Relaxed structures from a DFT study of the I2 stacking fault on (0001) in a random wurtzite Ga0.833In0.167N alloy

They can include metastable forms and reference structures, such as a clean host or a free molecule. Learned potentials proposed many of the starting structures, and made any amorphous part.

The alloy (Ga60In12N72), relaxed in r2SCAN:
144
Lattice="9.7315 -5.6185 0 0 11.2369 0 -1.6219 -0.9364 15.8247" pbc="T T T"
Ga 8.174 -2.834 0.336
In 3.223 -0.004 0.303
Ga 6.565 0.035 0.295
Ga 8.099 2.808 0.347
Ga -0.006 5.612 0.332
Ga 3.205 5.611 0.329
Ga 6.515 5.602 0.33
Ga 1.554 8.377 0.331
In 4.875 8.373 0.302
Ga 1.627 2.865 0.404
Ga 4.903 2.907 0.354
Ga -0.022 11.194 0.372
N 6.61 0.073 2.235
N 8.234 -2.879 2.276
N -0.011 -0.044 2.348
N 8.106 2.831 2.314
N 4.896 2.994 2.299
N 0.017 5.618 2.305
N 3.218 5.64 2.298
N 6.486 5.655 2.305
N 1.583 8.387 2.302
N 4.734 -2.881 2.426
N 3.142 -0.101 2.419
N 1.655 2.824 2.379
Ga 8.114 -4.696 2.944
Ga 3.153 -1.938 3.028
In 6.512 -1.892 3.032
Ga 1.592 0.92 2.961
In 4.863 0.995 3.026
Ga 8.164 0.971 2.953
Ga 0.017 3.76 2.954
Ga 3.264 3.811 2.958
Ga 6.526 3.809 2.978
Ga 1.614 6.542 2.967
Ga 4.837 6.512 2.995
Ga -0.002 9.322 2.959
N 7.988 -4.608 4.892
N 1.716 0.87 4.881
N 8.103 0.942 4.924
N -0.129 3.821 4.899
N 3.38 3.848 4.902
N 1.62 6.518 4.943
N 0.002 9.194 4.905
N 3.203 -1.921 4.983
N 6.535 3.784 4.953
N 4.852 6.557 4.96
N 6.44 -1.858 5.175
N 4.871 0.966 5.182
Ga 4.8 -2.839 5.626
Ga 8.099 -2.805 5.619
Ga 3.226 -0.065 5.619
In -0.035 -0.045 5.634
In 1.643 2.846 5.611
Ga 8.105 2.783 5.59
Ga 4.912 2.906 5.624
Ga -0.021 5.639 5.594
Ga 3.252 5.652 5.609
Ga 6.46 5.656 5.609
Ga 1.604 8.362 5.624
Ga 6.534 0.034 5.65
N 4.702 -2.894 7.569
N 8.288 -2.911 7.553
N 3.075 -0.105 7.567
N 6.651 0.084 7.569
N 8.126 2.84 7.558
N 4.873 3.036 7.572
N 0.033 5.604 7.572
N 3.21 5.641 7.573
N 6.501 5.682 7.587
N 1.565 8.385 7.592
N 1.656 2.793 7.747
N -0.009 -0.032 7.769
In 4.821 0.982 8.143
In 6.501 -1.936 8.191
Ga 8.202 0.991 8.229
Ga 6.544 3.815 8.209
Ga 1.615 6.547 8.248
Ga 4.827 6.523 8.243
Ga 8.127 -4.695 8.301
Ga 3.159 -1.931 8.257
Ga 1.596 0.92 8.333
Ga 0.03 3.752 8.27
Ga 3.226 3.825 8.262
Ga 0 9.331 8.278
N 3.237 -1.918 10.234
N 4.749 0.877 10.246
N 8.241 1.02 10.177
N -0.041 3.78 10.229
N 6.629 3.807 10.157
N 3.117 3.859 10.198
N 4.85 6.513 10.214
N 1.624 6.573 10.227
N 0.043 9.346 10.234
N 8.125 -4.683 10.275
N 6.484 -2.048 10.309
N 1.616 0.952 10.303
Ga 0.007 -0.04 10.849
Ga 6.491 5.62 10.85
Ga 4.85 -2.876 10.891
Ga 8.136 -2.825 10.907
Ga 3.221 -0.055 10.885
In 6.527 -0.022 10.921
Ga 8.162 2.836 10.876
Ga 1.582 2.87 10.857
In 4.854 2.871 10.913
Ga 0.025 5.642 10.879
Ga 3.213 5.661 10.893
Ga 1.627 8.414 10.893
N 0.017 -0.17 12.781
N 3.389 -0.081 12.826
N 8.066 2.774 12.849
N 1.613 2.999 12.813
N 6.362 5.503 12.794
N -0.031 5.667 12.848
N 4.904 -2.86 12.86
N 8.13 -2.682 12.852
N 3.223 5.656 12.869
N 1.642 8.408 12.872
N 4.827 2.802 13.043
N 6.494 0.004 13.05
In 8.087 -4.71 13.521
Ga 3.302 -1.909 13.462
Ga 6.487 -1.879 13.545
In 1.663 0.977 13.479
Ga -0.008 3.828 13.522
Ga 4.865 6.52 13.487
Ga 1.588 6.55 13.489
Ga -0.024 9.273 13.483
Ga 4.877 0.928 13.587
Ga 8.104 0.941 13.565
Ga 6.472 3.707 13.557
Ga 3.23 3.817 13.552
N 3.392 -1.811 15.398
N 1.476 6.486 15.438
N 5.029 6.471 15.444
N -0.134 9.262 15.443
N 6.523 -1.912 15.512
N 8.064 0.913 15.531
N 4.855 0.972 15.544
N 6.492 3.726 15.527
N -0.024 3.755 15.505
N 3.237 3.82 15.514
N 1.64 1.118 15.614
N -1.553 0.901 15.654

The alloy (Ga60In12N72), relaxed in r2SCAN:
144
Lattice="9.7315 -5.6185 0 0 11.2369 0 0 1.8728 15.8234" pbc="T T T"
Ga 3.166 -0.064 0.345
In 6.485 -0.058 0.319
In 4.851 2.85 0.333
Ga 8.196 2.851 0.296
Ga 0.07 5.595 0.291
Ga 3.239 5.659 0.342
Ga 6.518 5.696 0.304
Ga 1.629 8.422 0.339
Ga 4.832 8.407 0.318
Ga 8.108 -2.826 0.373
Ga 1.583 2.808 0.4
Ga 9.729 5.602 0.374
N 8.244 2.884 2.237
N 0.134 5.54 2.24
N 8.087 -2.776 2.337
N 3.199 -0.052 2.316
N 3.277 5.615 2.33
N 9.729 5.625 2.336
N 6.511 5.782 2.259
N 1.647 8.422 2.308
N 4.841 8.44 2.29
N 6.352 -0.075 2.442
N 4.77 2.721 2.443
N 1.603 2.788 2.372
Ga 1.645 6.557 2.933
Ga 4.884 6.605 2.934
Ga 6.445 -1.917 3.01
Ga 9.722 -1.882 2.951
Ga 1.618 0.901 2.961
Ga 4.771 0.875 3.029
In 8.143 0.912 3.019
Ga 3.215 3.733 2.972
In 6.5 3.8 3.04
Ga 8.137 6.605 2.973
Ga 3.24 9.343 2.973
Ga 0.063 9.389 2.967
N 9.603 -1.794 4.897
N 1.622 0.77 4.907
N 3.339 3.685 4.889
N 9.727 3.746 4.934
N 1.497 6.624 4.884
N 8.151 6.588 4.95
N 5.002 6.651 4.885
N 3.244 9.324 4.947
N 6.468 -1.87 4.97
N 4.822 0.892 4.985
N 8.064 0.953 5.166
N 6.497 3.775 5.194
Ga 8.077 -2.774 5.608
Ga 3.225 -0.065 5.622
Ga 6.421 -0.027 5.623
Ga 9.721 0.008 5.618
Ga 4.847 2.745 5.621
In 1.584 2.769 5.632
Ga 9.725 5.592 5.589
In 3.266 5.66 5.616
Ga 6.532 5.713 5.629
Ga 1.603 8.442 5.592
Ga 4.872 8.455 5.608
Ga 8.159 2.84 5.659
N 8.12 -2.746 7.586
N 6.323 -0.083 7.567
N 3.186 -0.043 7.589
N 4.696 2.704 7.57
N 8.275 2.891 7.58
N 0.18 5.519 7.553
N 6.494 5.845 7.579
N 1.656 8.409 7.569
N 4.833 8.447 7.572
N 0.014 11.268 7.557
N 1.611 2.779 7.767
N 3.278 5.6 7.75
In 6.441 3.788 8.148
Ga 6.448 -1.902 8.241
In 8.121 0.867 8.196
Ga 8.168 6.627 8.214
Ga 0.099 9.42 8.232
Ga 3.237 9.355 8.242
Ga 1.62 0.903 8.271
Ga 4.779 0.878 8.257
Ga 0.014 3.732 8.297
Ga 3.218 3.726 8.336
Ga 1.655 6.562 8.274
Ga 4.847 6.634 8.265
N 6.469 -1.903 10.213
N 1.663 0.92 10.222
N 4.854 0.892 10.235
N 1.591 6.589 10.233
N 8.257 6.627 10.166
N 4.737 6.672 10.199
N 3.249 9.384 10.214
N 0.148 9.454 10.182
N 8.106 0.754 10.314
N 0.009 3.746 10.267
N 6.37 3.682 10.256
N 3.238 3.752 10.309
Ga 1.615 2.766 10.839
Ga 8.103 -2.792 10.86
Ga 6.463 -0.057 10.904
Ga 3.238 -0.016 10.884
Ga 4.844 2.745 10.9
In 8.164 2.786 10.899
Ga 0.035 5.599 10.9
Ga 3.211 5.668 10.861
In 6.479 5.686 10.898
Ga 1.665 8.453 10.888
Ga 4.835 8.479 10.886
Ga 0.06 11.271 10.887
N 7.952 -2.89 12.811
N 1.597 2.633 12.764
N 0.047 5.743 12.838
N 3.259 5.774 12.821
N 3.235 -0.025 12.851
N 6.505 -0.018 12.88
N 5.018 2.712 12.853
N 9.699 5.596 12.865
N 1.632 8.471 12.864
N 4.843 8.481 12.853
N 8.157 2.809 13.023
N 6.459 5.622 13.024
Ga 6.45 -1.867 13.513
In 9.691 -1.889 13.535
Ga 1.606 0.862 13.514
Ga 4.859 0.879 13.493
Ga 8.135 0.928 13.518
In 3.256 3.736 13.47
Ga 6.541 3.74 13.534
Ga 8.095 6.54 13.544
Ga 1.648 6.622 13.515
Ga 4.864 6.645 13.525
Ga 3.237 9.375 13.522
Ga 0.03 9.37 13.551
N 4.715 0.859 15.441
N 6.489 -1.819 15.486
N 8.258 0.84 15.469
N 6.625 3.812 15.465
N 1.68 6.532 15.495
N 8.125 6.598 15.506
N 4.87 6.742 15.477
N 0.052 9.35 15.512
N 3.221 9.368 15.5
N 1.568 12.138 15.496
N 3.099 3.658 15.595
N 9.716 -1.895 15.669

The alloy (Ga60In12N72), relaxed in r2SCAN:
144
Lattice="9.7315 -5.6185 0 0 11.2369 0 1.6219 -0.9364 15.8239" pbc="T T T"
In 8.091 -2.86 0.347
In 6.46 0.002 0.298
Ga 8.142 2.885 0.319
Ga 3.238 5.617 0.337
Ga 6.461 5.598 0.323
Ga 0.077 5.66 0.279
Ga 1.619 8.428 0.34
Ga 4.788 8.369 0.317
Ga 3.211 -0.04 0.357
Ga 1.705 2.809 0.359
Ga 4.883 2.855 0.392
Ga 9.767 5.583 0.368
N 9.856 0.074 2.223
N 9.732 -5.599 2.334
N 3.226 -0.044 2.339
N 1.762 2.75 2.296
N 8.136 2.976 2.271
N 3.263 5.619 2.308
N 6.47 5.635 2.295
N 1.619 8.445 2.308
N 4.822 8.384 2.292
N 6.382 -0.102 2.414
N 4.91 2.817 2.368
N 7.971 -2.882 2.463
Ga 1.626 0.925 2.949
Ga 6.387 -1.936 3.033
In 9.76 -1.889 3.034
Ga 4.832 0.916 2.956
In 8.107 0.985 3.025
Ga 3.276 3.761 2.96
Ga 6.516 3.803 2.95
Ga 9.765 3.791 2.978
Ga 4.864 6.54 2.963
Ga 8.083 6.506 3.007
Ga 1.677 6.587 2.952
Ga 3.239 9.321 2.954
N 4.961 0.867 4.875
N 1.503 1.011 4.898
N 3.125 3.82 4.904
N 6.63 3.844 4.896
N 4.868 6.517 4.94
N 1.616 6.557 4.924
N 3.245 9.192 4.901
N 6.444 -1.92 4.986
N 9.778 3.775 4.953
N 8.098 6.554 4.969
N 9.687 -1.857 5.179
N 8.117 0.963 5.182
Ga 9.706 -5.586 5.61
Ga 8.044 -2.839 5.624
Ga 6.469 -0.066 5.618
In 3.211 -0.047 5.633
Ga 1.615 2.815 5.622
In 4.894 2.842 5.61
Ga 8.158 2.901 5.628
Ga 3.226 5.639 5.593
Ga 6.497 5.648 5.608
Ga 1.618 8.399 5.589
Ga 4.848 8.361 5.622
Ga 9.78 0.034 5.657
N 9.743 -5.555 7.589
N 7.943 -2.894 7.569
N 6.318 -0.106 7.565
N 9.895 0.086 7.578
N 1.799 2.71 7.558
N 8.117 3.035 7.576
N 3.275 5.605 7.57
N 6.453 5.639 7.572
N 4.807 8.385 7.589
N 1.637 8.46 7.557
N 4.899 2.789 7.744
N 3.234 -0.031 7.767
In 8.06 0.981 8.147
In 9.74 -1.937 8.195
Ga 9.789 3.817 8.214
Ga 4.857 6.546 8.243
Ga 8.068 6.525 8.244
Ga 1.718 6.614 8.233
Ga 6.401 -1.931 8.258
Ga 1.638 0.922 8.3
Ga 4.842 0.917 8.333
Ga 3.278 3.754 8.269
Ga 6.467 3.822 8.259
Ga 3.243 9.332 8.273
N 3.287 -1.887 10.224
N 6.475 -1.918 10.236
N 3.211 3.783 10.228
N 9.876 3.818 10.165
N 6.353 3.854 10.192
N 8.082 6.519 10.218
N 4.865 6.573 10.215
N 1.763 6.651 10.184
N 9.72 -2.045 10.317
N 1.636 0.936 10.274
N 4.866 0.944 10.302
N 7.983 0.88 10.252
Ga 3.255 -0.041 10.842
Ga 9.723 -5.601 10.855
Ga 8.08 -2.87 10.905
Ga 6.467 -0.065 10.905
In 9.773 -0.008 10.902
Ga 1.653 2.797 10.89
Ga 4.828 2.854 10.861
In 8.097 2.88 10.901
Ga 3.277 5.646 10.886
Ga 6.443 5.654 10.885
Ga 4.861 8.408 10.885
Ga 1.682 8.471 10.887
N 3.268 -0.169 12.768
N 1.654 2.946 12.826
N 4.863 2.956 12.819
N 9.577 5.544 12.808
N 8.124 -2.843 12.886
N 6.65 -0.107 12.857
N 6.434 5.63 12.851
N 3.227 5.669 12.862
N 1.596 8.431 12.866
N 4.862 8.391 12.852
N 9.751 0.043 13.027
N 8.079 2.826 13.026
Ga 6.484 -1.943 13.497
Ga 9.748 -1.847 13.489
In 1.608 0.919 13.486
In 4.917 0.934 13.512
Ga 9.717 3.743 13.547
Ga 3.254 3.819 13.508
Ga 8.037 6.526 13.486
Ga 4.842 6.552 13.521
Ga 3.247 9.296 13.516
Ga 8.134 0.96 13.569
Ga 6.467 3.796 13.556
Ga 1.634 6.589 13.551
N 9.876 -1.824 15.422
N 7.962 6.473 15.438
N 6.349 -1.978 15.45
N 8.12 1.101 15.521
N 3.285 3.731 15.484
N 6.457 3.753 15.528
N 9.751 3.808 15.509
N 4.809 6.522 15.497
N 1.636 6.601 15.511
N 3.24 9.337 15.5
N 1.786 0.858 15.608
N 4.934 0.909 15.65

The alloy (Ga60In12N72), relaxed in r2SCAN:
144
Lattice="9.7315 -5.6185 0 0 11.2369 0 0 -1.8728 15.821" pbc="T T T"
In 6.493 -1.929 0.278
In 4.834 0.965 0.328
Ga 8.211 0.984 0.315
Ga 0.057 3.787 0.331
Ga 6.515 3.763 0.319
Ga 4.844 6.505 0.336
Ga 8.093 6.477 0.343
Ga 1.652 6.565 0.325
Ga 3.187 9.33 0.307
Ga 0.021 9.37 0.338
Ga 1.559 0.933 0.39
Ga 3.208 3.797 0.364
N 8.08 -4.844 2.28
N 3.214 -1.884 2.282
N 8.248 1.015 2.283
N 6.499 3.733 2.295
N 0.113 3.837 2.275
N 3.245 3.779 2.335
N 4.852 6.528 2.314
N 1.672 6.562 2.289
N 0.033 9.363 2.313
N 6.354 -1.935 2.393
N 1.586 0.933 2.358
N 4.733 1.034 2.439
Ga 1.641 2.828 2.946
Ga 1.625 8.401 2.935
Ga 9.714 -5.648 2.954
Ga 4.784 -2.855 2.982
In 8.15 -2.853 3.023
Ga 3.201 -0.025 2.951
Ga 4.865 2.884 2.969
Ga 8.144 2.852 2.956
Ga 3.243 5.621 2.978
Ga 6.457 5.58 2.964
Ga 0.074 5.662 2.954
In 6.498 0.061 3.072
N 9.606 -5.548 4.9
N 3.339 -0.095 4.871
N 9.728 0.004 4.926
N 8.145 2.847 4.939
N 1.506 2.875 4.896
N 4.999 2.926 4.914
N 3.239 5.592 4.949
N 6.468 5.641 4.936
N 1.618 8.263 4.886
N 4.824 -2.854 4.951
N 8.071 -2.798 5.172
N 6.497 0.031 5.223
Ga 6.42 -3.765 5.62
Ga 9.726 -3.743 5.621
In 1.582 -0.986 5.637
Ga 4.85 -1.011 5.625
Ga 9.722 1.849 5.581
In 3.274 1.89 5.605
Ga 6.532 1.976 5.635
Ga 1.606 4.697 5.594
Ga 4.874 4.73 5.608
Ga 8.07 4.723 5.601
Ga 3.225 7.436 5.613
Ga 8.164 -0.908 5.66
N 0.016 7.524 7.549
N 6.321 -3.828 7.563
N 4.696 -1.048 7.571
N 8.28 -0.858 7.582
N 0.179 1.772 7.555
N 6.497 2.1 7.581
N 1.658 4.665 7.568
N 4.836 4.708 7.571
N 8.117 4.746 7.582
N 3.188 7.454 7.584
N 3.279 1.85 7.742
N 1.611 -0.967 7.768
In 6.443 0.042 8.139
In 8.121 -2.88 8.198
Ga 8.168 2.881 8.209
Ga 3.239 5.613 8.237
Ga 6.448 5.591 8.245
Ga 0.101 5.676 8.227
Ga 4.781 -2.869 8.264
Ga 0.013 -0.013 8.295
Ga 3.219 -0.021 8.335
Ga 1.657 2.815 8.267
Ga 4.847 2.889 8.254
Ga 1.621 8.395 8.268
N 4.86 -2.857 10.245
N 6.368 -0.063 10.248
N 1.586 2.846 10.226
N 4.738 2.918 10.187
N 8.257 2.873 10.159
N 3.252 5.636 10.209
N 6.469 5.581 10.219
N 0.149 5.712 10.176
N 1.667 8.414 10.218
N 8.102 -2.988 10.319
N 0.01 0.002 10.266
N 3.239 0.008 10.306
Ga 1.618 -0.977 10.836
Ga 8.11 4.688 10.85
Ga 6.469 -3.813 10.917
Ga 4.845 -0.996 10.901
In 8.163 -0.951 10.894
Ga 0.031 1.857 10.901
Ga 3.207 1.926 10.851
In 6.477 1.936 10.9
Ga 1.664 4.71 10.88
Ga 4.83 4.716 10.883
Ga 0.066 7.528 10.882
Ga 3.239 7.471 10.879
N 1.602 -1.1 12.762
N 0.035 2.007 12.844
N 3.24 2.042 12.803
N 7.97 4.57 12.792
N 3.238 7.459 12.842
N 6.518 -3.796 12.906
N 5.014 -1.026 12.859
N 9.717 1.859 12.857
N 1.63 4.739 12.852
N 4.833 4.688 12.852
N 8.159 -0.91 13.018
N 6.459 1.862 13.028
In 9.684 -5.633 13.525
Ga 4.863 -2.871 13.467
Ga 8.137 -2.781 13.525
In 3.248 0.02 13.466
Ga 8.105 2.769 13.542
Ga 1.635 2.899 13.508
Ga 6.451 5.548 13.49
Ga 3.247 5.62 13.516
Ga 1.62 8.369 13.511
Ga 6.54 -0.01 13.563
Ga 4.851 2.848 13.554
Ga 0.041 5.645 13.551
N 4.722 -2.883 15.391
N 6.48 5.413 15.441
N 8.237 -2.737 15.482
N 6.621 0.052 15.508
N 4.848 2.775 15.524
N 8.149 2.78 15.5
N 1.641 2.855 15.478
N 3.256 5.597 15.49
N 0.081 5.659 15.51
N 1.602 8.445 15.494
N 3.057 0.102 15.584
N 9.677 -5.606 15.663

The alloy (Ga60In12N72), relaxed in r2SCAN:
144
Lattice="9.7315 -5.6185 0 0 11.2369 0 1.6219 0.9364 15.8269" pbc="T T T"
In 6.515 -1.931 0.332
Ga 8.152 0.959 0.286
Ga 0.034 3.735 0.325
Ga 6.476 3.793 0.284
Ga 9.763 3.766 0.327
Ga 4.84 6.523 0.323
Ga 1.642 6.582 0.306
Ga 3.207 9.328 0.303
Ga 1.583 0.919 0.385
In 4.852 0.943 0.351
Ga 3.196 3.799 0.362
Ga 8.114 6.5 0.365
N 7.972 0.869 2.233
N 6.348 3.848 2.24
N 9.723 -2.017 2.271
N 3.209 3.773 2.337
N 9.854 3.824 2.286
N 8.117 6.53 2.325
N 1.723 6.642 2.254
N 4.863 6.579 2.302
N 3.287 9.365 2.278
N 1.652 0.917 2.352
N 6.487 -1.909 2.47
N 4.843 0.924 2.473
Ga 1.618 2.784 2.945
Ga 4.835 2.828 2.938
Ga 3.251 5.652 2.941
Ga 6.476 5.668 2.933
Ga 1.682 8.467 2.945
Ga 8.116 -2.859 2.998
Ga 3.24 -0.047 2.984
Ga 6.445 -0.036 3.027
In 9.743 -0.022 2.994
In 8.076 2.858 2.989
Ga 9.761 5.649 2.984
Ga 4.853 8.414 2.994
N 3.241 -0.177 4.925
N 4.983 2.757 4.861
N 1.511 2.877 4.895
N 3.121 5.696 4.891
N 6.615 5.718 4.884
N 1.615 8.431 4.919
N 8.114 -2.799 4.963
N 6.476 -0.033 4.983
N 9.77 5.649 4.958
N 4.856 8.39 4.963
N 9.688 0.015 5.148
N 8.114 2.839 5.157
Ga 9.713 -3.714 5.615
Ga 4.862 -0.996 5.62
Ga 8.058 -0.963 5.635
In 3.23 1.832 5.623
Ga 6.48 1.816 5.623
Ga 9.775 1.906 5.637
Ga 1.613 4.688 5.607
In 4.885 4.724 5.618
Ga 8.148 4.774 5.617
Ga 3.218 7.511 5.602
Ga 6.503 7.527 5.597
Ga 1.612 10.269 5.598
N 1.8 4.585 7.546
N 9.747 -3.685 7.59
N 4.819 -0.974 7.589
N 7.953 -1.019 7.573
N 6.323 1.771 7.568
N 9.895 1.957 7.563
N 8.115 4.905 7.569
N 3.275 7.477 7.575
N 6.46 7.513 7.565
N 1.638 10.33 7.561
N 4.898 4.666 7.749
N 3.241 1.845 7.759
Ga 8.074 -2.84 8.243
In 9.748 -0.063 8.198
In 8.067 2.854 8.151
Ga 9.788 5.685 8.211
Ga 4.863 8.419 8.237
Ga 1.717 8.484 8.232
Ga 6.41 -0.056 8.261
Ga 3.247 -0.031 8.266
Ga 1.642 2.797 8.291
Ga 4.844 2.793 8.334
Ga 3.274 5.627 8.27
Ga 6.471 5.697 8.257
N 8.091 -2.848 10.215
N 3.288 -0.015 10.217
N 6.484 -0.045 10.24
N 3.206 5.656 10.229
N 6.359 5.727 10.191
N 9.877 5.68 10.16
N 4.872 8.443 10.212
N 1.766 8.519 10.182
N 9.725 -0.177 10.318
N 7.99 2.748 10.257
N 1.634 2.811 10.264
N 4.863 2.819 10.303
Ga 9.731 -3.74 10.847
Ga 3.245 1.832 10.833
Ga 4.864 -0.955 10.876
Ga 8.091 -1.005 10.91
Ga 6.465 1.812 10.902
In 9.783 1.857 10.905
Ga 1.654 4.665 10.901
Ga 4.825 4.735 10.854
In 8.099 4.75 10.908
Ga 3.282 7.519 10.887
Ga 6.454 7.528 10.883
Ga 1.686 10.337 10.886
N 9.587 -3.857 12.791
N 4.868 -0.966 12.839
N 3.236 1.707 12.757
N 1.654 4.812 12.841
N 4.85 4.85 12.808
N 8.14 -0.99 12.895
N 6.633 1.779 12.857
N 3.243 7.549 12.864
N 6.457 7.505 12.851
N 1.604 10.289 12.867
N 9.772 1.897 13.027
N 8.076 4.682 13.034
Ga 8.076 -2.873 13.5
Ga 3.251 -0.06 13.507
Ga 6.496 -0.067 13.473
Ga 9.753 0.016 13.519
In 1.579 2.784 13.507
In 4.876 2.827 13.48
Ga 3.244 5.705 13.522
Ga 6.458 5.667 13.544
Ga 4.868 8.433 13.509
Ga 8.149 2.805 13.556
Ga 9.723 5.588 13.556
Ga 1.648 8.454 13.565
N 6.374 -0.089 15.4
N 3.245 0.01 15.485
N 9.858 0.049 15.465
N 8.215 2.883 15.493
N 6.437 5.609 15.506
N 9.764 5.606 15.524
N 3.236 5.658 15.505
N 8.113 8.231 15.456
N 4.873 8.413 15.476
N 1.665 8.465 15.535
N 11.324 -2.831 15.634
N 4.706 2.903 15.601

The alloy (Ga60In12N72), relaxed in r2SCAN:
144
Lattice="9.7315 -5.6185 0 0 11.2369 0 -1.6219 0.9364 15.822" pbc="T T T"
In 6.507 -1.942 0.28
In 4.83 0.945 0.327
Ga 8.198 0.991 0.295
Ga 3.183 3.814 0.33
Ga 6.527 3.788 0.31
Ga 4.854 6.51 0.326
Ga 1.633 6.573 0.332
Ga 3.192 9.323 0.324
Ga 0.027 9.373 0.329
Ga 1.568 0.924 0.378
Ga 0.03 3.779 0.357
Ga 8.113 6.506 0.375
N 8.133 -4.694 2.343
N 1.591 0.909 2.334
N 8.221 1.02 2.251
N -0.023 3.766 2.333
N 6.606 3.829 2.278
N 3.104 3.858 2.273
N 4.876 6.54 2.295
N 1.628 6.579 2.307
N 3.231 9.33 2.309
N 0.043 9.368 2.292
N 6.478 -2.032 2.397
N 4.732 0.868 2.435
Ga 1.596 2.798 2.909
Ga 8.168 2.851 2.938
Ga 0.02 5.646 2.937
Ga 3.24 5.678 2.937
Ga 8.124 -2.843 2.976
Ga 3.163 -0.061 3.006
In 4.837 2.889 3.039
Ga 6.513 5.658 2.972
Ga 1.619 8.421 2.965
Ga 4.834 8.383 2.983
Ga 0 11.199 2.958
In 6.535 -0.023 3.058
N 1.742 2.727 4.835
N 8.014 -2.748 4.921
N 8.101 2.811 4.915
N -0.116 5.686 4.89
N 3.375 5.717 4.887
N 6.522 5.654 4.949
N 1.618 8.39 4.941
N -0.001 11.063 4.903
N 3.205 -0.057 4.969
N 4.846 8.438 4.953
N 6.453 0.01 5.201
N 4.871 2.844 5.197
Ga 6.461 -3.706 5.605
Ga 4.801 -0.966 5.632
Ga 8.112 -0.937 5.629
In -0.005 1.821 5.635
Ga 3.235 1.797 5.616
In 1.649 4.7 5.601
Ga 8.099 4.655 5.585
Ga 4.907 4.781 5.631
Ga -0.021 7.506 5.589
Ga 3.25 7.523 5.602
Ga 1.606 10.231 5.619
Ga 6.535 1.908 5.657
N 6.497 -3.681 7.585
N 4.698 -1.021 7.573
N 8.291 -1.035 7.561
N 3.073 1.763 7.564
N 6.651 1.96 7.579
N 8.124 4.714 7.552
N 4.871 4.909 7.577
N 0.032 7.475 7.565
N 3.211 7.511 7.567
N 1.566 10.259 7.588
N 1.656 4.659 7.738
N -0.004 1.843 7.767
In 4.816 2.854 8.145
In 6.499 -0.065 8.192
Ga 8.207 2.868 8.229
Ga 6.544 5.689 8.208
Ga 1.616 8.418 8.237
Ga 4.824 8.396 8.245
Ga 8.127 -2.823 8.292
Ga 3.158 -0.059 8.263
Ga 1.6 2.79 8.338
Ga 0.035 5.626 8.268
Ga 3.223 5.696 8.257
Ga 0 11.204 8.268
N 0.045 -0.014 10.218
N 3.237 -0.046 10.244
N 8.257 2.903 10.178
N -0.036 5.656 10.227
N 3.115 5.726 10.191
N 6.634 5.682 10.157
N 1.63 8.444 10.209
N 4.845 8.389 10.218
N 8.121 -2.807 10.262
N 6.478 -0.177 10.314
N 4.743 2.748 10.253
N 1.618 2.819 10.309
Ga 6.489 -3.738 10.845
Ga -0.004 1.833 10.837
Ga 4.847 -1.004 10.912
Ga 8.139 -0.952 10.895
Ga 3.223 1.812 10.905
In 6.539 1.858 10.896
Ga 1.583 4.737 10.857
In 4.857 4.748 10.905
Ga 8.174 4.72 10.881
Ga 0.041 7.52 10.881
Ga 3.208 7.526 10.886
Ga 1.617 10.28 10.878
N 8.138 -0.801 12.836
N -0.019 1.709 12.763
N 1.611 4.856 12.811
N 6.351 7.384 12.785
N 1.618 10.266 12.841
N 4.896 -0.988 12.901
N 3.391 1.78 12.864
N 8.094 4.673 12.857
N 3.21 7.5 12.855
N 0.005 7.551 12.852
N 6.531 1.903 13.02
N 4.84 4.679 13.034
In 8.063 -2.82 13.523
Ga 3.244 -0.07 13.47
Ga 6.512 0.029 13.521
In 1.627 2.83 13.466
Ga 8.146 2.84 13.546
Ga 6.488 5.593 13.547
Ga -0.004 5.713 13.511
Ga 1.622 8.429 13.521
Ga 4.834 8.357 13.488
Ga 0.003 11.177 13.509
Ga 4.913 2.805 13.566
Ga 3.228 5.661 13.553
N 3.109 -0.095 15.395
N 4.873 8.215 15.436
N -0.007 0.011 15.49
N 6.61 0.076 15.476
N 4.984 2.876 15.514
N 3.222 5.588 15.522
N 6.541 5.618 15.508
N -0.018 5.672 15.482
N 1.628 8.401 15.499
N -1.551 8.474 15.501
N 1.444 2.912 15.585
N 8.069 -2.793 15.657
